Relaxed point defects in InAsTeCd (Pmn21)

Each is one defect in a periodic cell, named by the atoms that it adds and removes. Nearby atoms may have rearranged, and its site needn't be the most stable one. Unless it was free, the lattice is the bulk crystal's, which may come from another functional.

One interstitial As atom (As17Cd16In16Te16, charge -3), loosely relaxed in r2SCAN+rVV10:
65
Lattice="-8.8288 0 6.2503 8.8288 0 6.2503 0 18.0534 0" pbc="T T T"
Cd 0.034 7.887 0.04
In 0.084 17.022 0.172
Cd 0.303 12.851 0.434
Te 0.1 5.464 1.498
Te 0.25 10.255 1.52
As 0.05 1.13 1.716
As 0.115 14.991 1.864
Cd -2.069 10.302 3.024
In -2.206 15.021 3.145
In -2.164 1.023 3.208
In 2.233 1.187 3.249
Cd -2.142 5.18 3.169
Cd 2.545 10.562 3.154
Cd 2.299 5.51 3.313
In 2.255 15.115 3.439
Te -2.004 7.764 4.297
Te 2.199 8.018 4.627
Te -6.546 12.595 4.684
Te -2.263 12.579 4.655
As -6.583 3.133 4.76
As -2.251 3.134 4.761
As 2.214 3.325 4.789
As 6.618 3.322 4.79
As -6.585 17.015 4.858
As -2.248 17.008 4.863
Te 1.944 12.786 5.046
As 2.175 17.211 4.993
As 6.659 17.214 4.995
Te 6.878 12.803 5.053
Cd -4.396 7.294 5.575
In -0.034 3.095 6.186
In 4.415 3.086 6.242
Cd -4.393 11.454 6.182
In -4.418 2.904 6.298
Cd -0.033 7.899 6.295
Cd 4.41 7.892 6.301
Cd 4.406 12.814 6.393
In -0.081 17.017 6.418
In 4.416 17.074 6.423
In -4.42 16.741 6.489
Cd -0.315 12.834 6.683
Te -4.413 5.319 7.679
Te -0.093 5.471 7.749
Te -4.395 9.009 7.668
Te 4.409 5.481 7.78
Te -0.243 10.252 7.796
Te 4.41 10.302 7.756
As 4.409 14.93 7.949
As -4.415 0.934 8.002
As -0.053 1.132 7.954
As 4.416 1.124 8.007
As -0.119 14.982 8.105
As -4.417 14.672 8.259
As -4.403 12.241 8.599
Cd 2.075 10.319 9.304
In 2.161 1.027 9.449
Cd 2.136 5.193 9.438
Cd -2.532 10.569 9.443
In 2.197 15.02 9.397
In -2.232 1.187 9.495
Cd -2.296 5.505 9.563
In -2.258 15.125 9.683
Te 2.029 7.774 10.569
Te -2.2 8.012 10.885
In 0.034 3.087 12.441

One interstitial As atom (As17Cd16In16Te16, charge +2, atomic moments summing to 0.5 μB), loosely relaxed in r2SCAN+rVV10:
65
Lattice="-8.8288 0 6.2503 8.8288 0 6.2503 0 18.0534 0" pbc="T T T"
In -0.016 3.079 0.017
Cd -0.002 7.875 0.116
In -0.011 16.972 0.083
Cd 0.004 12.712 0.199
Te 0.069 5.442 1.572
Te 0 10.257 1.558
As 0.055 1.042 1.679
As 0.054 14.877 1.657
In -2.211 14.828 2.945
In -2.207 1.062 3
Cd -2.207 5.546 3.141
Cd -2.206 10.233 3.238
Cd 2.222 10.228 3.217
In 2.219 14.96 3.168
In 2.202 1.079 3.266
Cd 2.248 5.383 3.349
As -2.21 3.243 4.745
Te -2.207 7.837 4.704
Te 2.222 7.842 4.667
Te 6.621 7.82 4.689
Te -6.614 12.606 4.723
Te 2.201 12.607 4.72
Te 6.622 12.618 4.727
Te -2.204 12.651 4.725
As -6.67 3.218 4.785
As 2.256 3.217 4.78
As 6.618 3.19 4.824
As -2.21 16.93 4.796
As -6.645 16.998 4.827
As 2.229 17 4.825
As 6.619 17.01 4.842
As -2.156 1.091 6.027
In 4.425 3.076 6.269
In -4.531 3.189 6.287
In 0.127 3.212 6.286
In 4.42 16.973 6.334
Cd -4.441 7.897 6.36
Cd 0.03 7.897 6.353
Cd 4.415 7.878 6.369
Cd 4.408 12.709 6.447
In -4.497 16.905 6.373
In 0.09 16.888 6.37
Cd -4.421 12.733 6.464
Cd 0.01 12.733 6.465
Te 4.348 5.442 7.821
Te -4.393 10.271 7.799
Te -0.015 10.269 7.797
Te 4.416 10.258 7.812
As 4.348 1.042 7.936
As -4.425 1.066 7.941
As 0.006 1.068 7.938
Te -4.388 5.509 7.853
Te -0.03 5.52 7.863
As 4.356 14.875 7.904
As -4.411 14.848 7.973
As -0.011 14.843 7.983
In -2.215 14.979 9.422
In 2.194 14.958 9.419
In -2.211 1.083 9.519
In 2.212 1.08 9.529
Cd -2.204 10.215 9.505
Cd 2.193 10.227 9.472
Cd -2.215 5.346 9.632
Cd 2.171 5.384 9.602
Te 2.198 7.842 10.922

One interstitial In atom (As16Cd16In17Te16, charge +3), relaxed in r2SCAN+rVV10:
65
Lattice="-8.8288 0 6.2503 8.8288 0 6.2503 0 18.0534 0" pbc="T T T"
In -0.001 3.065 0.007
Cd -0.026 7.764 0.059
In 0.014 17.067 0.076
Cd 0.205 12.723 0.401
Te -0.089 10.196 1.469
Te -0.022 5.429 1.576
As -0.047 14.949 1.641
As 0 1.069 1.719
Cd 2.096 10.029 3.127
In -2.231 15.042 3.112
In -2.213 1.117 3.2
In 2.195 1.115 3.208
Cd -2.262 10.178 3.227
In 2.078 15.148 3.156
Cd -2.212 5.29 3.324
Cd 2.157 5.265 3.313
Te 2.238 7.75 4.637
Te -2.115 12.627 4.625
Te -2.188 7.805 4.651
Te 2.13 12.578 4.662
As -6.624 3.174 4.822
As -2.207 3.172 4.822
As 2.206 3.17 4.825
As 6.621 3.172 4.826
As -6.635 17.034 4.808
As -2.192 17.03 4.807
As 2.208 17.086 4.866
As 6.621 17.088 4.866
Cd -4.415 12.901 6.147
In -4.416 3.019 6.244
Cd -4.414 7.51 6.222
In -4.413 17.108 6.221
In -0.001 3.065 6.255
In 4.413 3.075 6.259
Cd 0.027 7.763 6.31
In -0.013 17.067 6.327
Cd 4.417 7.772 6.351
In 4.414 17.038 6.353
Cd 4.415 12.721 6.55
Cd -0.194 12.726 6.651
Te -4.412 10.255 7.632
Te 0.092 10.198 7.715
Te 4.42 10.211 7.728
Te 0.025 5.428 7.826
Te 4.417 5.427 7.845
Te -4.412 5.332 7.893
As 4.413 14.912 7.903
As 0.049 14.95 7.893
As -4.414 1.009 7.978
As -0.001 1.07 7.968
As 4.414 1.07 7.962
As -4.415 14.911 7.999
In -4.409 12.545 9.278
In 2.212 1.119 9.45
Cd -2.092 10.033 9.378
In 2.232 15.044 9.365
In -2.078 15.15 9.406
In -2.194 1.118 9.46
Cd 2.267 10.175 9.47
Cd -2.155 5.267 9.563
Cd 2.213 5.292 9.573
Te -2.233 7.753 10.885
Te 2.19 7.805 10.9
Te -2.122 12.582 10.917
Te 2.123 12.624 10.87

Te in place of one In atom (As16Cd16In15Te17, charge +1), relaxed in r2SCAN+rVV10:
64
Lattice="-8.8288 0 6.2503 8.8288 0 6.2503 0 18.0534 0" pbc="T T T"
Cd -0.001 7.849 0.074
Cd 0.002 12.73 0.142
Te 0.006 17.005 0.098
Te -0.001 10.262 1.504
Te -0.001 5.443 1.563
As -0.006 1.151 1.82
As -0.003 14.814 1.765
Cd -2.21 10.202 3.195
Cd 2.207 10.203 3.195
In -2.282 15 3.155
In 2.273 14.998 3.156
In -2.283 1.08 3.255
In 2.272 1.082 3.251
Cd -2.208 5.316 3.309
Cd 2.203 5.318 3.311
Te -2.205 7.804 4.627
Te 2.204 7.807 4.627
Te -2.196 12.613 4.674
Te 2.194 12.614 4.676
As -6.446 16.997 4.726
As 6.452 17.004 4.739
As -6.622 3.185 4.801
As -2.212 3.187 4.808
As 2.202 3.186 4.807
As 6.613 3.189 4.798
As -2.178 17.013 4.831
As 2.173 17.014 4.828
In -4.422 3.093 6.256
In -0.004 3.067 6.256
In 4.413 3.095 6.253
Cd -4.41 7.841 6.318
Cd -0.001 7.841 6.319
Cd 4.409 7.838 6.318
Cd -4.409 12.706 6.42
Cd -0.003 12.737 6.438
Cd 4.412 12.701 6.414
In -4.344 16.984 6.364
In -0.001 16.982 6.359
In 4.338 16.985 6.364
Te 0 10.248 7.745
Te 0 5.443 7.805
Te -4.417 5.452 7.82
Te 4.413 5.451 7.82
Te -4.412 10.238 7.756
Te 4.412 10.236 7.755
As -4.404 1.059 7.938
As 4.397 1.061 7.936
As -4.407 14.857 7.894
As -0.003 14.874 7.924
As 4.403 14.853 7.887
As -0.003 1.049 7.953
In 2.214 14.934 9.347
In -2.209 1.118 9.445
In 2.204 1.116 9.444
Cd -2.201 10.188 9.439
Cd 2.2 10.186 9.439
In -2.216 14.943 9.354
Cd -2.202 5.325 9.551
Cd 2.199 5.32 9.554
Te -2.207 7.802 10.886
Te 2.206 7.8 10.886
Te -2.209 12.594 10.926
Te 2.215 12.592 10.927
In -0.006 3.091 12.477

As in place of one Cd atom (As17Cd15In16Te16, charge +3), relaxed in r2SCAN+rVV10:
64
Lattice="-8.8288 0 6.2503 8.8288 0 6.2503 0 18.0534 0" pbc="T T T"
Cd -0.001 7.783 0.056
As 0.011 12.731 0.192
Te 0.006 10.354 1.505
Te 0.002 5.404 1.581
As 0 14.83 1.582
As -0.001 0.987 1.698
In -2.285 14.952 3.11
In 2.282 14.953 3.111
In -2.225 1.078 3.171
In 2.226 1.079 3.168
Cd -2.289 10.229 3.215
Cd 2.3 10.221 3.216
Cd -2.231 5.292 3.284
Cd 2.235 5.287 3.279
Te -2.15 7.815 4.577
Te 2.161 7.806 4.579
Te -6.581 7.793 4.707
Te 6.581 7.793 4.708
Te -2.234 12.613 4.684
Te 2.243 12.611 4.68
As -6.62 3.182 4.801
As -2.206 3.16 4.774
As 2.205 3.159 4.775
As 6.618 3.182 4.801
Te -6.729 12.646 4.81
Te 6.745 12.645 4.815
As -2.172 16.996 4.764
As 2.172 16.999 4.765
As -6.579 17.052 4.825
As 6.577 17.052 4.827
In -4.404 3.066 6.229
In -0.002 3.064 6.225
In 4.403 3.067 6.231
Cd -4.319 7.825 6.333
Cd 0.004 7.827 6.341
Cd 4.32 7.827 6.342
In -4.353 16.986 6.319
In -0.001 17.006 6.313
In 4.351 16.99 6.321
Cd 0.003 12.726 6.416
Cd -4.373 12.709 6.524
Cd 4.38 12.712 6.515
Te -4.378 5.436 7.805
Te 0.002 5.441 7.804
Te 4.385 5.436 7.808
Te -4.324 10.24 7.802
Te 4.334 10.246 7.805
Te 0.005 10.261 7.752
As -4.398 1.041 7.919
As -0.001 1.047 7.935
As 4.398 1.042 7.921
As -4.356 14.873 7.924
As -0.001 14.873 7.88
As 4.355 14.872 7.922
In -2.21 1.119 9.434
In 2.208 1.119 9.434
In -2.15 15.106 9.36
In 2.148 15.106 9.358
Cd -2.117 10.139 9.516
Cd 2.126 10.142 9.519
Cd -2.187 5.313 9.561
Cd 2.191 5.312 9.56
In -0.001 3.037 12.472
In 0 17.034 12.456

Cd in place of one Te atom (As16Cd17In16Te15, charge +4), relaxed in r2SCAN+rVV10:
64
Lattice="-8.8288 0 6.2503 8.8288 0 6.2503 0 18.0534 0" pbc="T T T"
In 0.034 16.928 0.119
Cd 0.095 12.837 0.204
Te 0.009 10.383 1.588
As 0.027 14.901 1.743
As 0.019 0.987 1.794
In -2.218 0.987 3.244
In 2.267 0.967 3.233
Cd -2.259 10.322 3.193
Cd 2.274 10.288 3.194
In -2.187 14.971 3.157
In 2.235 14.983 3.157
Cd 2.556 5.321 3.632
Cd -2.593 5.336 3.702
Te -6.467 7.821 4.649
Te 2.111 7.846 4.58
Te -2.131 7.874 4.583
Te -6.569 12.611 4.71
Te -2.169 12.624 4.739
Te 2.207 12.618 4.711
As -6.552 3.12 4.796
As -2.188 3.092 4.825
As 2.185 3.086 4.794
Te 6.654 12.715 4.808
As 6.612 3.118 4.864
As -6.605 16.976 4.874
As -2.179 16.973 4.864
As 2.227 16.972 4.871
As 6.65 17.009 4.885
Cd 6.556 5.498 6.051
Cd 4.319 8.013 6.237
In 4.305 2.904 6.336
In -4.378 2.958 6.301
In 0.009 3.007 6.277
In -4.385 16.901 6.337
Cd -4.26 7.905 6.385
Cd -0.02 7.899 6.391
Cd -4.381 12.792 6.442
Cd 4.376 12.827 6.438
In 0.021 16.92 6.352
In 4.422 16.914 6.352
Cd 0.031 12.745 6.472
Te -4.508 5.425 7.735
Te 0.089 5.432 7.747
Te 4.443 10.309 7.709
Te 4.37 5.486 7.81
Te -4.376 10.278 7.769
Te 0.056 10.251 7.824
As 4.427 0.945 8.008
As -4.398 0.971 7.97
As 0.043 1.009 7.956
As -4.389 14.871 7.98
As 0.024 14.864 7.964
As 4.431 14.883 7.989
Cd -2.197 5.098 9.258
In -2.171 0.889 9.373
Cd -2.182 10.549 9.385
In -2.175 15.005 9.391
In 2.218 14.979 9.404
In 2.22 0.971 9.476
Cd 2.3 10.261 9.452
Cd 1.997 5.327 9.758
Te -2.233 7.787 10.707
Cd 0.04 8.54 12.126
In 0.09 2.649 12.355

Cd in place of one Te atom (As16Cd17In16Te15, charge -4), relaxed in r2SCAN+rVV10:
64
Lattice="-8.8288 0 6.2503 8.8288 0 6.2503 0 18.0534 0" pbc="T T T"
In -0.003 17.11 0.094
In 0.011 3.483 0.166
Cd -0.002 12.759 0.287
Cd -0.064 5.902 1.38
Te 0.002 10.258 1.474
As 0.002 14.955 1.65
As 0.005 1.168 1.652
In -2.191 14.993 3.128
In 2.195 14.994 3.125
In -2.157 1.099 3.223
In 2.162 1.099 3.225
Cd -2.168 10.091 3.237
Cd 2.166 10.1 3.246
Cd -1.524 5.195 3.538
Cd 1.477 5.182 3.483
As -6.671 3.18 4.747
Te 2.29 7.754 4.74
Te -2.212 12.57 4.66
Te 2.218 12.577 4.666
As 6.683 3.172 4.761
Te -2.286 7.772 4.771
As -6.622 17.001 4.817
As -2.204 16.993 4.831
As 2.211 16.991 4.83
As 6.618 16.999 4.815
As -2.232 3.109 4.948
As 2.234 3.126 4.927
In 0.01 2.951 6.344
In -4.521 3.103 6.254
In 4.517 3.1 6.252
Cd 0.015 7.775 6.342
In -4.424 17.015 6.331
In 0.003 16.957 6.321
In 4.425 17.011 6.334
Cd -4.566 7.707 6.399
Cd 4.571 7.702 6.371
Cd 0 12.728 6.414
Cd -4.445 12.769 6.398
Cd 4.453 12.761 6.404
Te 0.005 10.246 7.739
Te 4.524 10.246 7.679
Te -4.529 10.26 7.681
As -4.457 1.051 7.949
Te -4.875 5.383 7.943
Te -0.002 5.385 7.853
Te 4.878 5.389 7.938
As -4.425 14.882 7.916
As 0 14.854 7.904
As 4.429 14.878 7.916
As 0.001 0.926 8.022
As 4.457 1.048 7.953
Cd -2.296 10.259 9.335
Cd 2.296 10.256 9.345
Cd -2.432 5.21 9.374
Cd 2.428 5.222 9.362
In -2.206 15.003 9.364
In 2.207 15.002 9.366
In -2.257 1.088 9.455
In 2.256 1.084 9.455
Te -2.278 7.824 10.638
Te 2.294 7.822 10.653
Te -2.16 12.607 10.91
Te 2.165 12.605 10.915
Cd 0.007 7.933 12.272

Cd in place of one Te atom (As16Cd17In16Te15, charge +3, atomic moments summing to 0.5 μB), relaxed in r2SCAN+rVV10:
64
Lattice="-8.8288 0 6.2503 8.8288 0 6.2503 0 18.0534 0" pbc="T T T"
In 0.011 16.969 0.084
Cd 0.054 12.847 0.187
Te 0.016 10.373 1.566
As -0.006 1.037 1.733
As 0.013 14.928 1.72
In -2.201 14.981 3.142
In 2.22 14.989 3.149
In -2.225 1.002 3.21
In 2.224 0.998 3.197
Cd -2.243 10.297 3.192
Cd 2.282 10.279 3.173
Cd -2.478 5.307 3.567
Cd 2.534 5.322 3.603
Te -6.508 7.787 4.619
Te -2.143 7.842 4.563
Te 2.111 7.851 4.582
Te -6.581 12.614 4.716
Te -2.177 12.626 4.722
Te 2.205 12.616 4.701
As -2.197 3.098 4.805
As 2.156 3.095 4.791
As 6.572 3.121 4.798
As -6.605 3.16 4.805
Te 6.644 12.652 4.755
As -2.197 16.986 4.846
As 2.211 16.994 4.848
As -6.614 16.988 4.855
As 6.621 16.99 4.864
In 4.335 2.933 6.265
In -4.409 2.995 6.267
In -0.015 3.034 6.288
Cd -4.304 7.894 6.339
Cd 4.294 7.957 6.294
In -4.399 16.934 6.336
In 0.007 16.941 6.339
Cd -0.03 7.871 6.382
Cd -4.38 12.774 6.45
Cd 4.394 12.802 6.429
In 4.403 16.946 6.353
Cd 7.208 5.432 6.488
Cd 0.021 12.739 6.468
Te -4.494 5.44 7.74
Te 4.436 5.454 7.731
Te 4.422 10.295 7.734
Te 0.033 5.437 7.789
Te 0.035 10.241 7.811
Te -4.338 10.256 7.773
As -4.41 1.006 7.958
As 0.01 1.016 7.954
As 4.394 0.993 7.993
As -4.405 14.879 7.961
As 0.013 14.872 7.95
As 4.418 14.883 7.962
In -2.191 0.943 9.416
Cd -2.242 5.175 9.394
In -2.193 14.985 9.383
In 2.212 14.982 9.395
In 2.183 1.012 9.486
Cd 2.262 10.248 9.469
Cd -2.162 10.335 9.478
Cd 2.153 5.296 9.604
Te -2.26 7.704 10.852
Cd 0.05 8.366 12.252
In 0.024 2.917 12.454

Cd in place of one Te atom (As16Cd17In16Te15, charge -3, atomic moments summing to 0.5 μB), relaxed in r2SCAN+rVV10:
64
Lattice="-8.8288 0 6.2503 8.8288 0 6.2503 0 18.0534 0" pbc="T T T"
In 0.006 3.454 0.137
In -0.002 17.084 0.11
Cd -0.002 12.749 0.279
Cd -0.048 5.878 1.367
Te 0.002 10.245 1.464
As 0.003 1.163 1.651
As 0.001 14.936 1.66
In -2.198 14.993 3.129
In 2.201 14.993 3.125
In -2.156 1.095 3.221
In 2.159 1.093 3.224
Cd -2.167 10.102 3.226
Cd 2.166 10.111 3.233
Cd 1.47 5.213 3.539
Cd -1.503 5.222 3.58
As -6.665 3.177 4.737
As 6.672 3.166 4.746
Te 2.287 7.766 4.745
Te -2.213 12.576 4.658
Te 2.219 12.582 4.662
Te -2.281 7.777 4.768
As -6.629 17.003 4.816
As -2.208 16.999 4.829
As 2.213 16.996 4.83
As 6.626 17.002 4.815
As -2.23 3.111 4.938
As 2.233 3.122 4.923
In 0.008 2.957 6.341
In -4.522 3.098 6.256
In 4.519 3.094 6.254
In -4.429 17.001 6.328
In 0.002 16.967 6.325
In 4.431 17 6.332
Cd -4.567 7.701 6.393
Cd 4.573 7.699 6.369
Cd 0.013 7.79 6.351
Cd 0.001 12.724 6.406
Cd -4.443 12.763 6.395
Cd 4.448 12.757 6.402
Te -4.527 10.248 7.671
Te 4.523 10.238 7.672
Te 0.006 10.253 7.746
As -4.466 1.041 7.944
As 4.464 1.041 7.949
Te -4.872 5.377 7.945
Te 0 5.385 7.853
Te 4.876 5.381 7.94
As -4.416 14.88 7.914
As 0 14.856 7.897
As 4.419 14.878 7.917
As 0.001 0.942 8.021
Cd -2.3 10.276 9.328
Cd 2.301 10.271 9.342
Cd -2.429 5.231 9.402
Cd 2.428 5.242 9.392
In -2.199 15 9.366
In 2.199 15.001 9.366
In -2.262 1.077 9.45
In 2.26 1.077 9.454
Te -2.279 7.833 10.637
Te 2.291 7.83 10.654
Te -2.164 12.615 10.911
Te 2.166 12.617 10.912
Cd 0.001 7.929 12.272

Cd in place of one As atom (As15Cd17In16Te16, charge -1), relaxed in r2SCAN+rVV10:
64
Lattice="-8.8288 0 6.2503 8.8288 0 6.2503 0 18.0534 0" pbc="T T T"
In -0.004 17.127 0.266
Cd -0.004 12.39 0.414
Te 0.001 5.458 1.574
Cd -0.01 14.813 1.645
As -0.001 1.252 1.73
Te 0.007 9.96 1.667
In -2.4 14.894 2.884
In 2.385 14.897 2.869
In -2.215 1.06 3.196
In 2.209 1.057 3.2
Cd -2.195 5.294 3.34
Cd 2.196 5.294 3.341
Cd -2.246 10.195 3.3
Cd 2.254 10.2 3.308
As -6.629 3.188 4.739
As 6.62 3.188 4.742
Te -2.225 7.772 4.701
Te 2.231 7.772 4.701
Te -2.244 12.613 4.681
Te 2.246 12.621 4.68
As -2.205 16.914 4.683
As 2.197 16.909 4.684
As -2.226 3.154 4.809
As 2.219 3.154 4.809
Te -6.678 12.676 4.798
Te 6.684 12.675 4.787
As -6.657 17.094 4.86
As 6.654 17.099 4.857
In -0.004 3.042 6.244
In -4.449 3.055 6.231
In 4.44 3.054 6.234
In -0.004 16.954 6.221
In -4.375 16.98 6.254
In 4.368 16.983 6.251
Cd -4.455 7.847 6.366
Cd 4.456 7.849 6.37
Cd 0.002 7.871 6.372
Cd 0.001 12.781 6.379
Cd -4.391 12.735 6.46
Cd 4.396 12.738 6.455
Te -4.455 5.433 7.806
Te -0.002 5.439 7.805
Te 4.455 5.433 7.807
Te -4.416 10.248 7.798
Te 0.005 10.302 7.763
Te 4.422 10.253 7.797
As -4.428 1.032 7.904
As -0.004 0.999 7.898
As 4.419 1.031 7.906
As -4.174 14.899 7.875
As -0.002 14.901 7.89
As 4.171 14.9 7.873
In -2.225 1.068 9.405
In 2.216 1.064 9.407
In -2.097 15.076 9.444
In 2.092 15.071 9.445
Cd -2.231 5.335 9.533
Cd 2.226 5.335 9.53
Cd -2.194 10.318 9.486
Cd 2.199 10.324 9.489
Te -2.223 7.849 10.84
Te 2.227 7.849 10.835
In -0.003 3.133 12.441
Cd 0.003 7.745 12.496

Cd in place of one As atom (As15Cd17In16Te16, charge -3), relaxed in r2SCAN+rVV10:
64
Lattice="-8.8288 0 6.2503 8.8288 0 6.2503 0 18.0534 0" pbc="T T T"
In 0.004 17.124 0.035
Cd -0.002 7.827 0.146
Cd -0.003 12.754 0.25
Te 0.008 5.44 1.521
Te 0 10.246 1.52
As 0.002 14.918 1.633
Cd -0.015 1.056 1.797
Cd -2.2 10.214 3.235
Cd 2.202 10.213 3.229
In 2.148 15.045 3.16
In -2.147 15.051 3.155
In -2.18 1.065 3.294
In 2.165 1.066 3.276
Cd -2.125 5.235 3.345
Cd 2.13 5.238 3.355
Te -2.208 7.793 4.636
Te 2.216 7.798 4.641
As -6.602 3.209 4.703
As 6.609 3.207 4.706
Te -2.213 12.611 4.701
Te 2.219 12.606 4.705
As -6.613 16.968 4.744
As 6.618 16.968 4.747
As -2.273 3.18 4.915
As 2.275 3.172 4.909
As -2.27 16.984 4.931
As 2.272 16.991 4.922
In -4.499 3.046 6.285
In 0.003 3.032 6.251
In 4.502 3.047 6.283
Cd -4.453 7.842 6.291
Cd 0.002 7.815 6.333
Cd 4.459 7.845 6.295
In 0.004 16.986 6.332
Cd -4.47 12.749 6.397
Cd 4.475 12.748 6.399
Cd 0.001 12.761 6.437
In -4.495 16.976 6.361
In 4.495 16.977 6.361
Te -4.433 10.247 7.741
Te 0.002 10.241 7.731
Te 4.438 10.248 7.747
Te 0.002 5.448 7.823
Te -4.526 5.489 7.805
Te 4.527 5.489 7.804
As -4.508 14.842 7.918
As 4.507 14.843 7.918
As 0.001 14.874 7.926
As -4.453 1.031 7.976
As -0.001 1.032 7.962
As 4.451 1.032 7.979
In -2.269 15.004 9.299
In 2.267 15.001 9.3
In -2.242 1.067 9.407
In 2.239 1.068 9.406
Cd -2.212 10.216 9.432
Cd 2.211 10.218 9.434
Cd -2.289 5.31 9.48
Cd 2.289 5.314 9.481
Te -2.166 7.815 10.847
Te 2.168 7.817 10.85
Te -2.159 12.609 10.893
Te 2.161 12.61 10.897
In 0.006 2.936 12.444

Cd in place of one As atom (As15Cd17In16Te16, charge -2, atomic moments summing to 0.5 μB), relaxed in r2SCAN+rVV10:
64
Lattice="-8.8288 0 6.2503 8.8288 0 6.2503 0 18.0534 0" pbc="T T T"
Cd -0.001 7.751 0.182
Cd -0.001 12.853 0.267
Te 0.002 5.277 1.488
Te 0.002 10.264 1.465
As 0.002 15.061 1.635
Cd -0.009 1.027 1.799
Cd -2.181 10.214 3.197
Cd 2.185 10.212 3.195
In -2.164 15.066 3.162
In 2.166 15.061 3.165
In -2.191 1.072 3.305
In 2.182 1.065 3.294
Cd -2.126 5.237 3.334
Cd 2.125 5.237 3.339
Te -2.194 7.794 4.609
Te 2.201 7.793 4.612
As -6.563 3.196 4.694
As 6.562 3.196 4.695
Te -2.196 12.618 4.676
Te 2.204 12.613 4.678
As -6.561 16.983 4.728
As 6.569 16.986 4.734
As -2.261 3.183 4.911
As 2.258 3.174 4.904
As -2.26 16.999 4.936
As 2.263 17 4.932
In 0.001 3.042 6.268
In -4.472 3.054 6.301
In 4.468 3.056 6.301
Cd -4.412 7.842 6.302
Cd 0.002 7.827 6.327
Cd 4.418 7.845 6.303
Cd -4.43 12.743 6.405
Cd 0.002 12.75 6.435
Cd 4.436 12.742 6.405
In -4.466 16.974 6.386
In 0.003 16.982 6.352
In 4.469 16.975 6.387
Te 0.003 10.241 7.747
Te -4.502 5.481 7.822
Te 0.001 5.455 7.826
Te 4.502 5.483 7.822
Te -4.408 10.247 7.758
Te 4.413 10.248 7.761
As -4.486 14.842 7.93
As 4.489 14.841 7.929
As 0.001 14.865 7.933
As -4.461 1.034 7.977
As -0.002 1.034 7.971
As 4.459 1.037 7.98
In -2.25 14.976 9.325
In 2.252 14.972 9.323
In -2.253 1.072 9.383
In 2.25 1.072 9.384
Cd -2.263 5.341 9.508
Cd 2.262 5.343 9.508
Cd -2.197 10.213 9.463
Cd 2.2 10.213 9.467
Te -2.171 7.815 10.895
Te 2.176 7.814 10.899
Te -2.167 12.613 10.934
Te 2.171 12.615 10.938
In -0.001 2.821 12.27
In 0.007 17.153 12.371

Cd in place of one In atom (As16Cd17In15Te16, charge -1), relaxed in r2SCAN+rVV10:
64
Lattice="-8.8288 0 6.2503 8.8288 0 6.2503 0 18.0534 0" pbc="T T T"
Cd -0.004 3.068 0.003
Cd 0.001 7.825 0.103
In 0 17.02 0.116
Cd 0 12.753 0.188
Te 0.001 10.258 1.505
Te -0.006 5.461 1.569
As 0 1.063 1.705
As 0 14.884 1.673
In -2.201 15.004 3.137
In 2.201 15.004 3.137
In -2.178 1.061 3.202
In 2.177 1.062 3.203
Cd -2.204 10.202 3.207
Cd 2.203 10.203 3.211
Cd -2.187 5.3 3.307
Cd 2.179 5.297 3.296
Te -2.22 7.804 4.644
Te 2.218 7.801 4.64
Te -2.209 12.609 4.688
Te 2.21 12.609 4.69
As -6.632 3.169 4.805
As -2.2 3.163 4.799
As 2.198 3.165 4.798
As 6.628 3.171 4.802
As -6.631 17.024 4.825
As -2.216 17.009 4.841
As 2.216 17.009 4.841
As 6.632 17.025 4.824
In -4.43 3.048 6.207
In 4.428 3.053 6.208
In 0 3.057 6.253
Cd -4.442 7.831 6.325
Cd 0.001 7.817 6.326
Cd 4.439 7.833 6.32
In -4.43 16.994 6.34
In 0 17 6.342
In 4.431 16.995 6.339
Cd -4.42 12.753 6.441
Cd -0.001 12.754 6.44
Cd 4.419 12.754 6.442
Te 0.001 10.245 7.742
Te -4.434 5.433 7.793
Te 0 5.437 7.828
Te 4.434 5.438 7.794
Te -4.42 10.249 7.754
Te 4.419 10.249 7.754
As -4.431 1.052 7.944
As 4.43 1.053 7.943
As -4.419 14.887 7.931
As -0.001 14.889 7.927
As 4.419 14.888 7.931
As 0.001 1.048 7.964
Cd -2.206 10.207 9.447
In -2.208 15.012 9.384
In 2.207 15.013 9.384
In -2.229 1.107 9.46
In 2.231 1.106 9.462
Cd 2.205 10.204 9.451
Cd -2.246 5.274 9.554
Cd 2.243 5.267 9.552
Te -2.19 7.802 10.864
Te 2.193 7.796 10.864
Te -2.205 12.613 10.93
Te 2.207 12.612 10.929

In in place of one Te atom (As16Cd16In17Te15, charge +3), relaxed in r2SCAN+rVV10:
64
Lattice="-8.8288 0 6.2503 8.8288 0 6.2503 0 18.0534 0" pbc="T T T"
In 0.014 2.993 0.016
In 0.013 17.04 0.104
Te -0.001 5.347 1.631
As 0.005 1.042 1.747
As 0 14.949 1.726
In -2.244 15.076 3.107
In 2.247 15.061 3.111
In -2.207 1.073 3.224
In 2.216 1.072 3.223
Cd -2.265 5.215 3.3
Cd 2.269 5.231 3.298
Cd 2.638 10.226 3.51
Cd -2.673 10.226 3.587
Te -2.153 7.754 4.58
Te 2.134 7.769 4.574
Te -6.544 12.601 4.665
Te 6.567 12.58 4.657
Te -2.146 12.673 4.663
Te 2.148 12.658 4.663
As -2.203 3.15 4.835
As 6.629 3.143 4.847
As -6.619 3.162 4.826
As 2.205 3.155 4.824
As -2.2 17.025 4.847
As 2.207 17.022 4.84
As -6.617 17.033 4.854
As 6.631 17.036 4.863
In -4.413 3.024 6.26
In 0.004 3.047 6.27
In 4.405 3.013 6.256
Cd 4.296 7.714 6.325
In -4.406 17.027 6.338
In 0.006 17.011 6.342
In 4.407 17.028 6.332
Cd -4.322 7.759 6.353
Cd -0.009 7.806 6.361
Cd -4.347 12.823 6.438
Cd 4.338 12.853 6.426
Cd 0 12.78 6.495
In 7.502 10.173 6.684
Te -4.47 10.253 7.637
Te 0.034 10.246 7.697
Te 4.433 10.241 7.651
Te -4.381 5.416 7.823
Te 0.015 5.444 7.833
Te 4.396 5.396 7.817
As -4.393 14.918 7.926
As 0.016 14.91 7.943
As 4.397 14.933 7.928
As -4.409 1.048 7.98
As 0.006 1.048 7.97
As 4.416 1.043 7.981
Cd -2.218 10.236 9.283
In -2.19 15.114 9.349
Cd 2.158 10.227 9.448
In 2.211 15.056 9.391
In -2.197 1.078 9.463
In 2.207 1.079 9.469
Cd -2.184 5.191 9.539
Cd 2.211 5.265 9.574
Te -2.297 7.859 10.839
Te 2.322 7.834 10.851
Cd 0.041 7.265 12.208
Cd 0.04 13.193 12.398
